Relaxed structures from a DFT study of Se on Si's site at the coherent twin boundary on (111) in SiC (F-43m)

They can include metastable forms and reference structures, such as a clean host or a free molecule. Learned potentials proposed many of the starting structures, and made any amorphous part.

A guest at one site (C168SeSi167), relaxed in r2SCAN:
336
Lattice="9.2414 -5.3355 0 0 10.671 0 0 0 35.2273" pbc="T T T"
C 4.621 -2.669 1.876
C 7.702 -2.669 1.876
C 0.001 -0.001 1.877
C 3.081 -0.001 1.876
C 6.162 -0.001 1.876
C 1.541 2.666 1.876
C 4.621 2.666 1.876
C 7.702 2.667 1.876
C 0.001 5.334 1.876
C 3.081 5.334 1.876
C 6.162 5.334 1.876
C 1.541 8.002 1.876
Si 6.162 -3.558 2.503
Si 1.541 -0.891 2.503
Si 4.621 -0.891 2.502
Si 7.702 -0.89 2.502
Si 0.001 1.777 2.503
Si 3.081 1.777 2.503
Si 6.161 1.777 2.502
Si 1.541 4.445 2.502
Si 4.621 4.445 2.502
Si 7.702 4.445 2.503
Si 0.001 7.113 2.503
Si 3.081 7.113 2.503
C 6.162 -3.558 4.39
C 1.541 -0.891 4.39
C 4.621 -0.891 4.389
C 7.702 -0.89 4.389
C 0.001 1.777 4.39
C 3.081 1.777 4.39
C 6.161 1.777 4.389
C 1.541 4.445 4.389
C 4.621 4.445 4.389
C 7.702 4.445 4.39
C 0.001 7.113 4.39
C 3.081 7.113 4.389
Si 7.702 -4.448 5.017
Si 3.082 -1.78 5.016
Si 6.162 -1.779 5.016
Si 1.541 0.888 5.017
Si 4.621 0.888 5.016
Si 7.701 0.888 5.016
Si 0.001 3.556 5.016
Si 3.081 3.556 5.016
Si 6.161 3.555 5.016
Si 1.541 6.223 5.016
Si 4.621 6.223 5.016
Si 0.001 8.891 5.017
C 7.702 -4.448 6.903
C 3.082 -1.781 6.902
C 6.162 -1.779 6.902
C 1.541 0.888 6.903
C 4.622 0.887 6.902
C 7.701 0.888 6.902
C 0.001 3.557 6.902
C 3.08 3.556 6.902
C 6.16 3.555 6.902
C 1.542 6.224 6.902
C 4.621 6.223 6.902
C 0.001 8.891 6.903
Si 4.623 -2.67 7.532
Si 7.702 -2.668 7.533
Si 0.001 -0.001 7.536
Si 3.082 -0.002 7.533
Si 6.162 -0.001 7.535
Si 1.541 2.667 7.533
Si 4.619 2.665 7.532
Si 7.701 2.666 7.533
Si 0.001 5.336 7.532
Si 3.081 5.334 7.535
Si 6.161 5.333 7.533
Si 1.542 8.002 7.533
C 4.626 -2.672 9.423
C 7.703 -2.667 9.425
C 3.083 -0.004 9.425
C 6.162 -0.001 9.429
C 1.54 2.669 9.425
C 4.616 2.664 9.423
C 7.699 2.666 9.425
C 0.001 5.34 9.423
C 3.081 5.334 9.429
C 6.16 5.332 9.425
C 1.544 8.002 9.425
C 0.001 10.67 9.431
Si 7.697 -4.445 10.048
Si 1.546 0.891 10.048
Si 0.001 3.563 10.045
Si 6.155 3.552 10.045
Si 0.001 8.885 10.048
Si 3.088 8.887 10.045
Si 6.163 -1.781 10.054
Si 4.62 0.887 10.054
Si 7.702 0.889 10.054
Si 3.08 3.555 10.054
Si 1.541 6.225 10.054
Si 4.623 6.223 10.054
C 7.69 -4.44 11.936
C 6.163 -1.779 11.943
C 1.553 0.895 11.936
C 4.621 0.887 11.943
C 7.701 0.889 11.943
C 6.151 3.55 11.926
C 0.001 3.568 11.927
C 3.08 3.556 11.943
C 1.542 6.224 11.943
C 4.622 6.222 11.943
C 0.001 8.877 11.936
C 3.092 8.885 11.927
Si 1.545 -0.893 12.533
Si 0.001 1.782 12.533
Si 7.697 4.442 12.533
Si 6.157 -3.556 12.569
Si 4.624 -0.891 12.568
Si 7.701 -0.889 12.568
Si 3.086 1.78 12.569
Si 6.16 1.776 12.568
Si 1.542 4.447 12.568
Si 4.619 4.445 12.568
Si 0.001 7.108 12.569
Si 3.082 7.111 12.568
C 0 1.94 14.435
C 7.561 4.364 14.435
C 1.682 9.699 14.435
C 6.165 -3.56 14.466
C 4.633 -0.894 14.458
C 7.699 -0.879 14.458
C 3.077 1.775 14.466
C 6.153 1.769 14.458
C 4.61 4.441 14.458
C 1.543 4.457 14.458
C 0.001 7.117 14.466
C 3.09 7.104 14.458
Se 0.001 -0.001 14.604
Si 7.672 -2.634 15.121
Si 3.126 0.007 15.121
Si 6.162 -0.001 15.092
Si 7.687 2.623 15.121
Si 1.57 2.701 15.121
Si 4.623 2.667 15.097
Si 0 5.332 15.097
Si 3.081 5.334 15.092
Si 6.117 5.343 15.12
Si 1.556 7.959 15.121
Si 4.619 8.003 15.097
C 4.619 -2.668 16.983
C 7.698 -2.668 16.99
C 3.084 0.002 16.99
C 6.161 -0.001 16.982
C 1.545 2.667 16.99
C 4.623 2.668 16.983
C 7.703 2.663 16.99
C 0.001 5.332 16.983
C 3.081 5.334 16.982
C 6.159 5.337 16.99
C 1.54 7.998 16.99
C 0.001 -0.001 17.056
Si 7.714 -4.455 17.613
Si 3.079 -1.778 17.613
Si 6.158 -1.78 17.619
Si 1.528 0.881 17.613
Si 4.623 0.891 17.619
Si 7.704 0.885 17.619
Si 0.001 3.553 17.613
Si 3.084 3.555 17.619
Si 6.164 3.557 17.613
Si 1.539 6.221 17.619
Si 4.62 6.227 17.619
Si 0.001 8.906 17.613
C 7.694 -4.443 19.508
C 3.08 -1.779 19.499
C 6.159 -1.779 19.502
C 1.548 0.892 19.508
C 4.624 0.89 19.502
C 7.702 0.885 19.502
C 0.001 3.554 19.499
C 3.084 3.557 19.502
C 6.163 3.557 19.499
C 1.541 6.221 19.502
C 4.619 6.225 19.502
C 0.001 8.883 19.508
Si 6.16 -3.558 20.132
Si 1.538 -0.889 20.128
Si 4.62 -0.889 20.129
Si 7.702 -0.893 20.129
Si 0.001 1.774 20.128
Si 3.082 1.778 20.132
Si 6.163 1.778 20.129
Si 1.541 4.443 20.129
Si 4.623 4.446 20.129
Si 7.705 4.447 20.128
Si 0.001 7.111 20.132
Si 3.079 7.114 20.129
C 6.159 -3.557 22.018
C 1.541 -0.891 22.016
C 4.62 -0.89 22.015
C 7.702 -0.892 22.015
C 0.001 1.777 22.016
C 3.084 1.779 22.018
C 6.163 1.778 22.015
C 1.541 4.444 22.015
C 4.622 4.446 22.015
C 7.702 4.445 22.016
C 0.001 7.11 22.018
C 3.08 7.113 22.015
Si 4.62 -2.668 22.643
Si 7.701 -2.67 22.643
Si 0.001 -0.001 22.642
Si 3.081 0 22.643
Si 6.161 -0.001 22.641
Si 1.541 2.666 22.643
Si 4.623 2.667 22.643
Si 7.703 2.667 22.643
Si 0.001 5.333 22.643
Si 3.081 5.334 22.641
Si 6.162 5.335 22.643
Si 1.54 8.002 22.643
C 4.62 -2.668 24.529
C 7.702 -2.669 24.529
C 0.001 -0.001 24.529
C 3.081 -0.001 24.529
C 6.162 -0.001 24.528
C 1.541 2.666 24.529
C 4.622 2.667 24.529
C 7.702 2.666 24.529
C 0.001 5.333 24.529
C 3.081 5.334 24.528
C 6.162 5.334 24.529
C 1.541 8.002 24.529
Si 7.702 -4.448 25.16
Si 3.081 -1.779 25.16
Si 6.161 -1.78 25.16
Si 1.541 0.888 25.16
Si 4.621 0.888 25.16
Si 7.702 0.888 25.16
Si 0.001 3.555 25.16
Si 3.081 3.556 25.16
Si 6.162 3.556 25.16
Si 1.541 6.223 25.16
Si 4.621 6.224 25.16
Si 0.001 8.891 25.16
C 7.702 -4.447 27.052
C 3.081 -1.78 27.052
C 6.161 -1.78 27.052
C 1.541 0.888 27.052
C 4.621 0.888 27.052
C 7.702 0.888 27.052
C 0.001 3.556 27.052
C 3.081 3.556 27.052
C 6.162 3.556 27.052
C 1.541 6.223 27.052
C 4.621 6.224 27.052
C 0.001 8.891 27.052
Si 4.621 -2.669 27.677
Si 7.702 -2.669 27.677
Si 0.001 -0.001 27.677
Si 3.081 -0.001 27.677
Si 6.162 -0.001 27.677
Si 1.541 2.667 27.677
Si 4.621 2.667 27.677
Si 7.702 2.667 27.677
Si 0.001 5.334 27.677
Si 3.081 5.334 27.677
Si 6.162 5.334 27.677
Si 1.541 8.002 27.677
C 4.621 -2.669 29.563
C 7.702 -2.669 29.563
C 0.001 -0.001 29.563
C 3.081 -0.001 29.563
C 6.162 -0.001 29.563
C 1.541 2.667 29.563
C 4.621 2.667 29.563
C 7.702 2.667 29.563
C 0.001 5.334 29.563
C 3.081 5.334 29.563
C 6.162 5.334 29.563
C 1.541 8.002 29.563
Si 6.162 -3.558 30.19
Si 1.541 -0.89 30.19
Si 4.621 -0.89 30.19
Si 7.702 -0.89 30.19
Si 0.001 1.777 30.19
Si 3.081 1.777 30.19
Si 6.162 1.777 30.19
Si 1.541 4.445 30.19
Si 4.621 4.445 30.19
Si 7.702 4.445 30.19
Si 0.001 7.113 30.19
Si 3.081 7.113 30.19
C 6.162 -3.558 32.077
C 1.541 -0.89 32.077
C 4.621 -0.89 32.077
C 7.702 -0.89 32.077
C 0.001 1.777 32.077
C 3.081 1.777 32.077
C 6.162 1.777 32.077
C 1.541 4.445 32.077
C 4.621 4.445 32.077
C 7.702 4.445 32.077
C 0.001 7.113 32.077
C 3.081 7.113 32.077
Si 7.702 -4.447 32.703
Si 3.081 -1.78 32.703
Si 6.162 -1.78 32.703
Si 1.541 0.888 32.703
Si 4.621 0.888 32.703
Si 7.702 0.888 32.703
Si 0.001 3.556 32.703
Si 3.081 3.556 32.703
Si 6.162 3.556 32.703
Si 1.541 6.224 32.703
Si 4.621 6.224 32.703
Si 0.001 8.891 32.703
C 7.702 -4.448 34.59
C 3.081 -1.78 34.59
C 6.162 -1.78 34.59
C 1.541 0.888 34.59
C 4.621 0.888 34.59
C 7.702 0.888 34.59
C 0.001 3.556 34.59
C 3.081 3.556 34.59
C 6.162 3.556 34.59
C 1.541 6.224 34.59
C 4.621 6.224 34.59
C 0.001 8.891 34.59
Si 4.621 -2.669 35.217
Si 7.702 -2.669 35.217
Si 0.001 -0.001 35.217
Si 3.081 -0.001 35.217
Si 6.162 -0.001 35.217
Si 1.541 2.667 35.217
Si 4.621 2.666 35.217
Si 7.702 2.667 35.217
Si 0.001 5.334 35.217
Si 3.081 5.334 35.217
Si 6.162 5.334 35.217
Si 1.541 8.002 35.217

A guest at one site (C168SeSi167), relaxed in r2SCAN:
336
Lattice="9.2414 -5.3355 0 0 10.671 0 0 0 35.2273" pbc="T T T"
Si 7.672 2.646 0.001
Si 6.128 5.32 0.001
Se 8.855 5.112 0.15
C 4.624 -2.666 1.88
C 7.708 -2.667 1.878
C 3.091 0.002 1.879
C 6.164 -0.001 1.881
C 1.548 2.675 1.879
C 4.625 2.669 1.879
C 7.706 2.656 1.889
C 0.004 5.337 1.88
C 3.081 5.338 1.881
C 6.154 5.345 1.889
C 1.544 8.008 1.878
C 0.031 0.017 2.046
Si 6.159 -3.554 2.514
Si 1.59 -0.897 2.537
Si 4.628 -0.889 2.507
Si 7.705 -0.882 2.511
Si 0.019 1.825 2.537
Si 3.083 1.779 2.508
Si 6.161 1.774 2.514
Si 4.617 4.448 2.514
Si 7.674 4.43 2.525
Si 1.544 4.451 2.507
Si 0.002 7.11 2.514
Si 3.089 7.112 2.511
C 6.164 -3.555 4.4
C 9.24 -3.55 4.414
C 4.623 -0.89 4.398
C 7.703 -0.887 4.398
C 3.081 1.778 4.398
C 6.159 1.778 4.401
C 1.541 4.447 4.398
C 4.62 4.444 4.401
C 7.693 4.441 4.414
C 0.003 7.115 4.4
C 3.084 7.113 4.398
C 1.546 9.776 4.414
Si 3.087 -1.783 5.035
Si 6.164 -1.777 5.027
Si 1.543 0.89 5.029
Si 4.621 0.889 5.027
Si 7.702 0.891 5.026
Si 0 3.564 5.035
Si 3.08 3.556 5.027
Si 6.156 3.554 5.036
Si 9.24 3.554 5.031
Si 1.543 6.226 5.027
Si 4.623 6.223 5.026
Si 7.699 6.224 5.031
C 7.702 -4.446 6.917
C 3.084 -1.78 6.918
C 6.163 -1.778 6.914
C 1.542 0.889 6.915
C 4.621 0.889 6.914
C 7.702 0.89 6.913
C 0.001 3.56 6.918
C 3.081 3.557 6.914
C 6.159 3.555 6.92
C 1.542 6.225 6.914
C 4.623 6.225 6.913
C 0.001 8.892 6.917
Si 4.624 -2.669 7.548
Si 7.702 -2.667 7.547
Si 0.001 0 7.547
Si 3.082 0 7.548
Si 6.162 0 7.546
Si 1.541 2.669 7.548
Si 4.62 2.667 7.548
Si 7.701 2.668 7.548
Si 0.001 5.338 7.548
Si 3.082 5.335 7.546
Si 6.162 5.335 7.548
Si 1.542 8.003 7.547
C 4.623 -2.668 9.439
C 7.702 -2.667 9.439
C 0.001 0 9.439
C 3.082 0 9.439
C 6.162 0 9.438
C 1.541 2.668 9.439
C 4.621 2.667 9.44
C 7.702 2.668 9.439
C 0.001 5.337 9.439
C 3.082 5.336 9.438
C 6.162 5.336 9.439
C 1.542 8.003 9.439
Si 7.702 -4.446 10.064
Si 3.082 -1.779 10.064
Si 6.162 -1.778 10.065
Si 1.541 0.889 10.065
Si 4.622 0.889 10.065
Si 7.702 0.89 10.065
Si 0.001 3.558 10.064
Si 3.081 3.557 10.065
Si 6.162 3.557 10.064
Si 1.542 6.225 10.065
Si 4.622 6.225 10.065
Si 0.001 8.893 10.064
C 7.702 -4.446 11.95
C 3.082 -1.778 11.95
C 6.162 -1.778 11.95
C 1.541 0.889 11.95
C 4.622 0.889 11.951
C 7.702 0.889 11.951
C 0.001 3.557 11.95
C 3.081 3.557 11.951
C 6.162 3.557 11.95
C 1.542 6.225 11.95
C 4.622 6.225 11.951
C 0.001 8.893 11.95
Si 6.162 -3.557 12.578
Si 1.541 -0.889 12.578
Si 4.622 -0.889 12.578
Si 7.702 -0.889 12.578
Si 0.001 1.779 12.578
Si 3.082 1.779 12.578
Si 6.162 1.779 12.578
Si 1.541 4.446 12.578
Si 4.622 4.446 12.578
Si 7.702 4.446 12.578
Si 0.001 7.114 12.578
Si 3.082 7.114 12.578
C 6.162 -3.557 14.464
C 1.541 -0.889 14.464
C 4.622 -0.889 14.464
C 7.702 -0.889 14.464
C 0.001 1.779 14.464
C 3.082 1.779 14.464
C 6.162 1.779 14.464
C 1.541 4.446 14.464
C 4.622 4.446 14.464
C 7.702 4.446 14.464
C 0.001 7.114 14.464
C 3.082 7.114 14.464
Si 4.622 -2.668 15.092
Si 7.702 -2.668 15.092
Si 0.001 0 15.091
Si 3.082 0 15.092
Si 6.162 0 15.092
Si 1.541 2.668 15.092
Si 4.622 2.668 15.092
Si 7.702 2.668 15.091
Si 0.001 5.336 15.092
Si 3.082 5.336 15.092
Si 6.162 5.336 15.091
Si 1.541 8.003 15.092
C 4.622 -2.668 16.978
C 7.702 -2.668 16.978
C 0.001 0 16.978
C 3.082 0 16.978
C 6.162 0 16.978
C 1.541 2.668 16.978
C 4.622 2.668 16.978
C 7.702 2.668 16.978
C 0.001 5.336 16.978
C 3.082 5.336 16.978
C 6.162 5.336 16.978
C 1.541 8.003 16.978
Si 7.702 -4.446 17.605
Si 3.082 -1.778 17.605
Si 6.162 -1.778 17.605
Si 1.541 0.889 17.605
Si 4.622 0.889 17.605
Si 7.702 0.889 17.605
Si 0.001 3.557 17.605
Si 3.082 3.557 17.605
Si 6.162 3.557 17.605
Si 1.541 6.225 17.605
Si 4.622 6.225 17.605
Si 0.001 8.893 17.605
C 7.702 -4.446 19.492
C 3.082 -1.778 19.492
C 6.162 -1.778 19.492
C 1.541 0.889 19.492
C 4.622 0.889 19.492
C 7.702 0.889 19.492
C 0.001 3.557 19.492
C 3.082 3.557 19.492
C 6.162 3.557 19.492
C 1.541 6.225 19.492
C 4.622 6.225 19.492
C 0.001 8.893 19.492
Si 6.162 -3.557 20.119
Si 1.541 -0.889 20.119
Si 4.622 -0.889 20.119
Si 7.702 -0.889 20.119
Si 0.001 1.779 20.119
Si 3.082 1.779 20.119
Si 6.162 1.779 20.119
Si 1.541 4.446 20.119
Si 4.622 4.446 20.119
Si 7.702 4.446 20.119
Si 0.001 7.114 20.119
Si 3.082 7.114 20.119
C 6.162 -3.557 22.005
C 1.541 -0.889 22.005
C 4.622 -0.889 22.005
C 7.702 -0.889 22.005
C 0.001 1.779 22.005
C 3.082 1.779 22.005
C 6.162 1.779 22.005
C 1.541 4.446 22.005
C 4.622 4.446 22.005
C 7.702 4.446 22.005
C 0.001 7.114 22.005
C 3.082 7.114 22.005
Si 4.622 -2.668 22.632
Si 7.702 -2.668 22.632
Si 0.001 0 22.632
Si 3.082 0 22.632
Si 6.162 0 22.632
Si 1.541 2.668 22.632
Si 4.622 2.668 22.632
Si 7.702 2.668 22.632
Si 0.001 5.336 22.632
Si 3.082 5.336 22.632
Si 6.162 5.336 22.632
Si 1.541 8.003 22.632
C 4.622 -2.668 24.518
C 7.702 -2.668 24.518
C 0.001 0 24.518
C 3.082 0 24.518
C 6.162 0 24.518
C 1.542 2.668 24.518
C 4.622 2.668 24.518
C 7.702 2.668 24.518
C 0.001 5.335 24.518
C 3.082 5.336 24.518
C 6.162 5.336 24.518
C 1.541 8.003 24.518
Si 7.702 -4.446 25.15
Si 3.081 -1.778 25.149
Si 6.162 -1.778 25.15
Si 1.542 0.889 25.15
Si 4.622 0.889 25.15
Si 0.001 3.557 25.149
Si 3.082 3.557 25.15
Si 6.162 3.557 25.149
Si 1.541 6.225 25.15
Si 0.001 8.892 25.15
Si 7.702 0.889 25.15
Si 4.622 6.225 25.15
C 7.702 -4.446 27.041
C 3.081 -1.778 27.041
C 6.162 -1.778 27.042
C 1.542 0.89 27.041
C 4.622 0.89 27.041
C 7.702 0.889 27.042
C 0.001 3.556 27.041
C 3.082 3.557 27.041
C 6.162 3.557 27.04
C 1.541 6.225 27.042
C 4.621 6.225 27.042
C 0.001 8.892 27.041
Si 4.62 -2.667 27.666
Si 7.702 -2.668 27.667
Si 0.001 0 27.666
Si 3.082 0.001 27.666
Si 6.162 0 27.668
Si 1.542 2.668 27.666
Si 4.623 2.668 27.667
Si 7.702 2.668 27.666
Si 0.001 5.334 27.666
Si 3.081 5.336 27.668
Si 6.162 5.335 27.666
Si 1.541 8.003 27.667
C 4.618 -2.666 29.551
C 7.702 -2.669 29.554
C 0.002 0 29.552
C 3.083 0.001 29.551
C 6.162 -0.001 29.555
C 1.543 2.669 29.551
C 4.624 2.669 29.552
C 7.702 2.667 29.553
C 0.001 5.331 29.551
C 3.081 5.336 29.555
C 6.161 5.335 29.553
C 1.54 8.003 29.554
Si 1.544 -0.885 30.178
Si 4.621 -0.888 30.183
Si 7.701 -0.891 30.183
Si 0.006 1.779 30.178
Si 3.084 1.78 30.182
Si 6.162 1.778 30.183
Si 1.542 4.445 30.183
Si 4.621 4.447 30.183
Si 7.702 4.446 30.176
Si -0.001 7.108 30.174
Si 3.08 7.114 30.183
Si 6.155 7.116 30.174
C 1.546 -0.886 32.064
C 4.62 -0.888 32.071
C 7.701 -0.893 32.071
C 0.006 1.781 32.064
C 3.084 1.78 32.063
C 6.162 1.777 32.07
C 9.238 1.765 32.06
C 1.541 4.444 32.071
C 4.621 4.447 32.07
C 7.705 4.448 32.072
C 3.078 7.114 32.071
C 6.148 7.117 32.06
Si 7.701 -4.427 32.648
Si 0.017 8.882 32.648
Si 3.08 -1.778 32.701
Si 6.159 -1.777 32.698
Si 1.543 0.89 32.712
Si 4.619 0.892 32.702
Si 7.697 0.884 32.7
Si 0 3.555 32.701
Si 3.082 3.553 32.702
Si 6.156 3.554 32.696
Si 1.541 6.221 32.698
Si 4.614 6.223 32.7
C 7.587 -4.349 34.519
C 0.028 8.744 34.519
C 3.088 -1.776 34.589
C 6.151 -1.773 34.589
C 1.59 0.918 34.568
C 4.625 0.887 34.59
C 7.694 0.873 34.59
C 0.006 3.561 34.589
C 3.082 3.561 34.59
C 6.153 3.552 34.578
C 1.54 6.212 34.589
C 4.603 6.226 34.59
Si 4.621 -2.668 35.22
Si 7.702 -2.614 35.217
Si 3.071 0.007 35.213
Si 6.152 -0.001 35.219
Si 1.542 2.655 35.213
Si 4.614 2.663 35.212
Si 0.001 5.335 35.22
Si 3.076 5.327 35.219
Si 1.587 7.976 35.217
